Relaxed surfaces of Nb3Mn7V2 (P4/mmm)

Miller indices refer to the conventional cell with roughly a = 2.9 Å, c = 20.9 Å. A slab's termination, or an adsorbate's site, needn't be the most stable one. Unless it was free, the lattice is the bulk crystal's, which may come from another functional.

A (001) slab (14 Mn, 6 Nb and 4 V atoms, net moment 1.1 μB), relaxed in r2SCAN with the first 17 atoms held:
24
Lattice="2.9479 0 0 0 2.9479 0 0 0 54.0835" pbc="T T F"
Nb 0 0 13.828
Mn 1.474 1.474 15.74
V 0 0 17.203
Mn 1.474 1.474 18.708
Mn 0 0 20.265
Nb 1.474 1.474 22.205
Mn 0 0 24.139
Nb 1.474 1.474 26.072
Mn 0 0 28.012
Mn 1.474 1.474 29.569
V 0 0 31.074
Mn 1.474 1.474 32.538
Nb 0 0 34.449
Mn 1.474 1.474 36.361
V 0 0 37.825
Mn 1.474 1.474 39.329
Mn 0 0 40.887
Mn 0 0 7.369
Mn 1.474 1.474 8.944
V 0 0 10.444
Mn 1.474 1.474 11.912
Nb 1.474 1.474 42.817
Mn 0 0 44.731
Nb 1.474 1.474 46.567

A (102) slab (56 Mn, 24 Nb and 16 V atoms), relaxed in r2SCAN:
96
Lattice="2.9479 0 0 0 42.8957 0 0 0 26.8225" pbc="T T F"
Mn 0 15.155 7.393
Mn 0 36.603 7.393
Mn 1.474 2.132 8.193
V 0 18.273 8.219
Mn 1.474 23.58 8.193
V 0 39.721 8.219
Nb 1.474 13.055 8.539
Nb 1.474 34.503 8.539
Mn 1.474 5.118 8.927
Mn 1.474 26.565 8.927
Mn 0 10.647 9.219
Mn 1.474 16.39 9.172
Mn 0 32.095 9.219
Mn 1.474 37.837 9.172
Nb 0 21.419 9.302
Nb 0 42.867 9.302
V 0 3.257 9.969
Mn 1.474 19.184 10.002
V 0 24.705 9.969
Mn 1.474 40.632 10.002
Nb 1.474 8.471 10.22
Nb 1.474 29.919 10.22
Mn 0 14.51 10.312
Mn 0 35.957 10.312
Mn 0 6.155 10.845
Mn 0 27.603 10.845
Mn 1.474 1.452 11.106
Nb 1.474 12.154 11.145
V 0 17.4 11.058
Mn 1.474 22.9 11.106
Nb 1.474 33.602 11.145
V 0 38.848 11.058
Mn 1.474 4.276 11.878
Mn 1.474 25.724 11.878
Nb 0 20.617 12.008
Nb 0 42.064 12.008
Mn 0 9.895 12.073
Mn 1.474 15.589 12.089
Mn 0 31.343 12.073
Mn 1.474 37.037 12.089
V 0 2.432 12.894
Nb 1.474 7.573 12.855
Mn 1.474 18.377 12.878
V 0 23.88 12.894
Nb 1.474 29.021 12.855
Mn 1.474 39.825 12.878
Mn 0 13.686 13.082
Mn 0 35.134 13.082
Mn 0 5.331 13.741
Mn 0 26.779 13.741
Mn 1.474 0.64 13.944
V 0 16.584 13.928
Mn 1.474 22.088 13.944
V 0 38.032 13.928
Nb 1.474 11.444 13.967
Nb 1.474 32.892 13.967
Mn 1.474 3.427 14.734
Mn 0 9.122 14.75
Mn 1.474 24.875 14.734
Mn 0 30.57 14.75
Nb 0 19.848 14.815
Nb 0 41.296 14.815
Mn 1.474 14.74 14.944
Mn 1.474 36.188 14.944
Nb 1.474 6.862 15.678
Mn 1.474 17.565 15.716
Nb 1.474 28.31 15.678
Mn 1.474 39.012 15.716
V 0 1.617 15.765
V 0 23.065 15.765
Mn 0 12.862 15.978
Mn 0 34.31 15.978
Mn 0 4.507 16.51
Mn 0 25.955 16.51
Nb 1.474 10.546 16.603
Nb 1.474 31.994 16.603
Mn 1.474 21.28 16.821
Mn 1.474 42.728 16.821
V 0 15.76 16.854
V 0 37.207 16.854
Nb 0 19.045 17.52
Nb 0 40.493 17.52
Mn 0 8.369 17.604
Mn 0 29.817 17.604
Mn 1.474 2.627 17.65
Mn 1.474 24.075 17.65
Mn 1.474 13.899 17.895
Mn 1.474 35.347 17.895
Nb 1.474 5.961 18.283
Nb 1.474 27.409 18.283
V 0 0.744 18.604
Mn 1.474 16.884 18.629
V 0 22.192 18.604
Mn 1.474 38.332 18.629
Mn 0 3.861 19.429
Mn 0 25.309 19.429

A (100) slab (56 Mn, 24 Nb and 16 V atoms, net moment 1.1 μB), relaxed in r2SCAN with the first 48 atoms held:
96
Lattice="2.9479 0 0 0 41.2431 0 0 0 25.0978" pbc="T T F"
Nb 0 0 10.338
V 0 3.375 10.338
Mn 0 6.438 10.338
Mn 0 10.311 10.338
Mn 0 14.184 10.338
V 0 17.246 10.338
Nb 0 20.622 10.338
V 0 23.997 10.338
Mn 0 27.059 10.338
Mn 0 30.932 10.338
Mn 0 34.805 10.338
V 0 37.868 10.338
Mn 1.474 1.912 11.812
Mn 1.474 4.88 11.812
Nb 1.474 8.377 11.812
Nb 1.474 12.244 11.812
Mn 1.474 15.742 11.812
Mn 1.474 18.71 11.812
Mn 1.474 22.533 11.812
Mn 1.474 25.501 11.812
Nb 1.474 28.999 11.812
Nb 1.474 32.866 11.812
Mn 1.474 36.363 11.812
Mn 1.474 39.331 11.812
Nb 0 0 13.286
V 0 3.375 13.286
Mn 0 6.438 13.286
Mn 0 10.311 13.286
Mn 0 14.184 13.286
V 0 17.246 13.286
Nb 0 20.622 13.286
V 0 23.997 13.286
Mn 0 27.059 13.286
Mn 0 30.932 13.286
Mn 0 34.805 13.286
V 0 37.868 13.286
Mn 1.474 1.912 14.76
Mn 1.474 4.88 14.76
Nb 1.474 8.377 14.76
Nb 1.474 12.244 14.76
Mn 1.474 15.742 14.76
Mn 1.474 18.71 14.76
Mn 1.474 22.533 14.76
Mn 1.474 25.501 14.76
Nb 1.474 28.999 14.76
Nb 1.474 32.866 14.76
Mn 1.474 36.363 14.76
Mn 1.474 39.331 14.76
V 0 3.318 7.36
Mn 0 6.596 7.391
Mn 0 10.311 7.432
Mn 0 14.026 7.391
V 0 17.303 7.36
V 0 23.936 7.355
Mn 0 27.215 7.395
Mn 0 30.932 7.433
Mn 0 34.65 7.395
V 0 37.929 7.355
Nb 0 0.018 7.613
Nb 0 20.603 7.613
Mn 1.474 1.959 8.838
Mn 1.474 4.866 8.763
Mn 1.474 15.755 8.763
Mn 1.474 18.662 8.838
Mn 1.474 22.573 8.833
Mn 1.474 25.488 8.765
Mn 1.474 36.377 8.765
Mn 1.474 39.292 8.833
Nb 1.474 8.424 8.912
Nb 1.474 12.197 8.912
Nb 1.474 29.046 8.914
Nb 1.474 32.819 8.914
Nb 0 -0.003 16.147
Mn 0 10.311 16.097
Nb 0 20.624 16.147
Mn 0 30.932 16.096
V 0 3.364 16.333
Mn 0 6.443 16.318
Mn 0 14.178 16.318
V 0 17.257 16.333
V 0 23.986 16.332
Mn 0 27.065 16.319
Mn 0 34.8 16.319
V 0 37.878 16.332
Nb 1.474 8.602 17.438
Nb 1.474 12.02 17.438
Nb 1.474 29.225 17.438
Nb 1.474 32.64 17.438
Mn 1.474 1.775 17.75
Mn 1.474 18.847 17.75
Mn 1.474 4.833 17.835
Mn 1.474 15.789 17.835
Mn 1.474 22.397 17.751
Mn 1.474 25.453 17.834
Mn 1.474 36.411 17.834
Mn 1.474 39.468 17.751

A (101) slab (56 Mn, 24 Nb and 16 V atoms), relaxed in r2SCAN:
96
Lattice="2.9479 0 0 0 41.6624 0 0 0 26.4531" pbc="T T F"
Mn 1.474 1.936 7.589
Mn 1.474 22.83 7.625
Mn 0 31.549 7.554
Mn 1.474 5.001 7.899
Mn 0 14.288 7.946
Mn 1.474 25.881 7.937
Mn 0 35.043 7.988
V 0 17.581 8.32
V 0 38.36 8.331
Nb 1.474 8.525 8.822
Nb 1.474 29.48 8.809
Nb 0 20.841 9.009
Nb 0 41.627 8.997
V 0 3.305 9.185
V 0 24.188 9.229
Nb 1.474 12.265 9.276
Nb 1.474 33.069 9.329
Mn 1.474 15.838 9.492
Mn 1.474 36.634 9.519
Mn 0 6.344 9.636
Mn 0 27.198 9.683
Mn 1.474 18.714 9.983
Mn 1.474 39.508 9.989
Mn 0 10.234 10.376
Mn 0 31.034 10.521
Mn 1.474 1.683 10.575
Mn 1.474 22.551 10.604
Mn 0 14.087 10.84
Mn 1.474 4.596 10.904
Mn 0 34.924 10.908
Mn 1.474 25.455 10.973
V 0 17.069 11.249
V 0 37.881 11.275
Nb 1.474 8.084 11.472
Nb 1.474 28.835 11.526
Nb 0 20.4 11.793
Nb 0 41.214 11.787
Nb 1.474 11.943 12.07
V 0 2.92 12.2
V 0 23.765 12.245
Nb 1.474 32.811 12.168
Mn 1.474 15.399 12.505
Mn 0 5.893 12.576
Mn 1.474 36.221 12.57
Mn 0 26.721 12.68
Mn 1.474 18.278 12.932
Mn 1.474 39.105 12.948
Mn 0 9.803 13.214
Mn 0 30.605 13.238
Mn 1.474 1.302 13.502
Mn 1.474 22.13 13.522
Mn 0 13.687 13.774
Mn 1.474 4.186 13.88
Mn 1.474 25.01 13.949
Mn 0 34.514 13.875
V 0 16.643 14.21
V 0 37.488 14.249
Nb 1.474 7.596 14.284
Nb 1.474 28.465 14.384
Nb 0 20.008 14.662
Nb 0 40.856 14.662
Nb 1.474 11.572 14.927
Nb 1.474 32.324 14.98
V 0 2.525 15.175
V 0 23.339 15.205
Mn 0 5.482 15.542
Mn 1.474 14.953 15.481
Mn 1.474 35.812 15.547
Mn 0 26.322 15.614
Mn 0 9.373 15.931
Mn 1.474 17.857 15.851
Mn 1.474 38.725 15.875
Mn 0 30.174 16.077
Mn 1.474 0.898 16.46
Mn 1.474 21.695 16.472
Mn 0 13.209 16.771
Mn 0 34.064 16.816
Mn 1.474 3.772 16.931
Mn 1.474 24.571 16.962
Nb 1.474 7.337 17.122
V 0 16.22 17.226
Nb 1.474 28.144 17.178
V 0 37.103 17.265
Nb 0 19.567 17.445
Nb 0 40.442 17.452
Nb 1.474 10.927 17.643
Nb 1.474 31.884 17.63
V 0 2.045 18.118
V 0 22.828 18.134
Mn 0 5.362 18.462
Mn 1.474 14.527 18.518
Mn 0 26.121 18.508
Mn 1.474 35.408 18.552
Mn 1.474 17.578 18.83
Mn 0 8.857 18.897
Mn 1.474 38.472 18.861
